Relaxed structures from a DFT study of SiI adsorbed on Cu(111)

They can include metastable forms and reference structures, such as a clean host or a free molecule. Learned potentials proposed many of the starting structures, and made any amorphous part.

A slab (Cu64ISi), relaxed in rev-vdW-DF2 with the first 32 atoms held:
66
Lattice="10.2041 0 0 -5.102 8.837 0 0 0 22.5" pbc="T T F"
Cu 1.276 0.736 6
Cu 3.826 0.736 6
Cu 6.378 0.736 6
Cu 8.929 0.736 6
Cu 0 2.946 6
Cu 2.551 2.946 6
Cu 5.102 2.946 6
Cu 7.653 2.946 6
Cu -1.276 5.155 6
Cu 1.275 5.155 6
Cu 3.826 5.155 6
Cu 6.378 5.155 6
Cu -2.551 7.364 6
Cu 0 7.364 6
Cu 2.551 7.364 6
Cu 5.102 7.364 6
Cu 0 0 8.083
Cu 2.551 0 8.083
Cu 5.102 0 8.083
Cu 7.653 0 8.083
Cu -1.276 2.209 8.083
Cu 1.275 2.209 8.083
Cu 3.826 2.209 8.083
Cu 6.378 2.209 8.083
Cu -2.551 4.418 8.083
Cu 0 4.418 8.083
Cu 2.551 4.418 8.083
Cu 5.102 4.418 8.083
Cu -3.827 6.628 8.083
Cu -1.276 6.628 8.083
Cu 1.276 6.628 8.083
Cu 3.826 6.628 8.083
Cu -0.037 1.488 10.145
Cu 1.236 3.705 10.148
Cu -2.581 5.909 10.144
Cu 2.519 5.915 10.145
Cu 5.069 5.911 10.147
Cu -3.86 8.12 10.147
Cu 3.793 8.12 10.144
Cu 2.516 1.498 10.161
Cu 5.07 1.491 10.157
Cu 7.622 1.495 10.164
Cu -1.301 3.703 10.15
Cu 3.787 3.7 10.161
Cu 6.354 3.699 10.159
Cu -0.031 5.902 10.15
Cu -1.302 8.113 10.159
Cu 1.24 8.116 10.164
Cu 1.24 0.741 12.216
Cu 8.879 0.738 12.218
Cu 3.789 0.76 12.22
Cu 6.332 0.763 12.221
Cu -0.046 2.883 12.218
Cu 2.505 2.972 12.245
Cu 5.062 2.967 12.22
Cu 7.614 2.968 12.246
Cu -1.387 5.219 12.224
Cu 1.307 5.226 12.217
Cu 3.805 5.183 12.216
Cu 6.317 5.183 12.215
Cu -2.606 7.403 12.216
Cu -0.039 7.387 12.246
Cu 2.526 7.406 12.218
Cu 5.06 7.388 12.217
Si -0.034 4.439 13.871
I -0.038 4.442 16.326

A slab (Cu64ISi), relaxed in rev-vdW-DF2 with the first 32 atoms held:
66
Lattice="10.2041 0 0 -5.102 8.837 0 0 0 22.5" pbc="T T F"
Cu 1.276 0.736 6
Cu 3.826 0.736 6
Cu 6.378 0.736 6
Cu 8.929 0.736 6
Cu 0 2.946 6
Cu 2.551 2.946 6
Cu 5.102 2.946 6
Cu 7.653 2.946 6
Cu -1.276 5.155 6
Cu 1.275 5.155 6
Cu 3.826 5.155 6
Cu 6.378 5.155 6
Cu -2.551 7.364 6
Cu 0 7.364 6
Cu 2.551 7.364 6
Cu 5.102 7.364 6
Cu 0 0 8.083
Cu 2.551 0 8.083
Cu 5.102 0 8.083
Cu 7.653 0 8.083
Cu -1.276 2.209 8.083
Cu 1.275 2.209 8.083
Cu 3.826 2.209 8.083
Cu 6.378 2.209 8.083
Cu -2.551 4.418 8.083
Cu 0 4.418 8.083
Cu 2.551 4.418 8.083
Cu 5.102 4.418 8.083
Cu -3.827 6.628 8.083
Cu -1.276 6.628 8.083
Cu 1.276 6.628 8.083
Cu 3.826 6.628 8.083
Cu -0.034 1.492 10.147
Cu 7.619 1.492 10.144
Cu -1.312 3.698 10.145
Cu -0.04 5.914 10.148
Cu -3.857 8.118 10.144
Cu 1.244 8.125 10.145
Cu 3.793 8.12 10.147
Cu 2.524 1.485 10.159
Cu 5.067 1.488 10.163
Cu 1.24 3.707 10.161
Cu 3.795 3.7 10.156
Cu 6.346 3.704 10.163
Cu -2.576 5.912 10.15
Cu 2.511 5.91 10.161
Cu 5.078 5.909 10.159
Cu -1.306 8.112 10.15
Cu 1.22 0.775 12.215
Cu 3.787 0.759 12.245
Cu 6.352 0.778 12.218
Cu 8.886 0.76 12.217
Cu 7.604 2.947 12.218
Cu -0.035 2.95 12.216
Cu 2.513 2.97 12.22
Cu 5.056 2.972 12.22
Cu -1.322 5.092 12.217
Cu 1.229 5.182 12.245
Cu 3.787 5.176 12.22
Cu 6.338 5.177 12.245
Cu -2.663 7.429 12.223
Cu 0.031 7.435 12.217
Cu 2.529 7.392 12.216
Cu 5.041 7.393 12.215
Si -1.31 6.647 13.871
I -1.317 6.651 16.326

A slab (Cu64ISi), relaxed in rev-vdW-DF2 with the first 32 atoms held:
66
Lattice="10.2041 0 0 -5.102 8.837 0 0 0 22.5" pbc="T T F"
Cu 1.276 0.736 6
Cu 3.826 0.736 6
Cu 6.378 0.736 6
Cu 8.929 0.736 6
Cu 0 2.946 6
Cu 2.551 2.946 6
Cu 5.102 2.946 6
Cu 7.653 2.946 6
Cu -1.276 5.155 6
Cu 1.275 5.155 6
Cu 3.826 5.155 6
Cu 6.378 5.155 6
Cu -2.551 7.364 6
Cu 0 7.364 6
Cu 2.551 7.364 6
Cu 5.102 7.364 6
Cu 0 0 8.083
Cu 2.551 0 8.083
Cu 5.102 0 8.083
Cu 7.653 0 8.083
Cu -1.276 2.209 8.083
Cu 1.275 2.209 8.083
Cu 3.826 2.209 8.083
Cu 6.378 2.209 8.083
Cu -2.551 4.418 8.083
Cu 0 4.418 8.083
Cu 2.551 4.418 8.083
Cu 5.102 4.418 8.083
Cu -3.827 6.628 8.083
Cu -1.276 6.628 8.083
Cu 1.276 6.628 8.083
Cu 3.826 6.628 8.083
Cu 5.07 1.491 10.135
Cu 3.797 3.696 10.15
Cu -0.033 1.496 10.15
Cu 2.524 1.491 10.15
Cu 7.616 1.493 10.15
Cu -1.315 3.7 10.158
Cu 1.249 3.697 10.159
Cu 6.346 3.701 10.155
Cu -2.581 5.909 10.154
Cu -0.035 5.917 10.158
Cu 2.514 5.908 10.15
Cu 5.07 5.909 10.156
Cu -3.858 8.119 10.156
Cu -1.308 8.118 10.155
Cu 1.239 8.123 10.15
Cu 3.791 8.121 10.153
Cu 3.705 0.708 12.223
Cu 6.405 0.72 12.219
Cu 1.211 0.759 12.218
Cu 8.906 0.758 12.217
Cu -0.043 2.972 12.218
Cu 2.514 2.967 12.243
Cu 7.609 2.972 12.24
Cu 5.065 3.066 12.223
Cu -1.314 5.177 12.218
Cu 1.231 5.179 12.218
Cu 3.774 5.2 12.218
Cu 6.344 5.203 12.219
Cu -2.61 7.369 12.219
Cu -0.045 7.389 12.24
Cu 2.52 7.373 12.217
Cu 5.059 7.389 12.226
Si 5.051 1.504 13.865
I 5.069 1.493 16.32
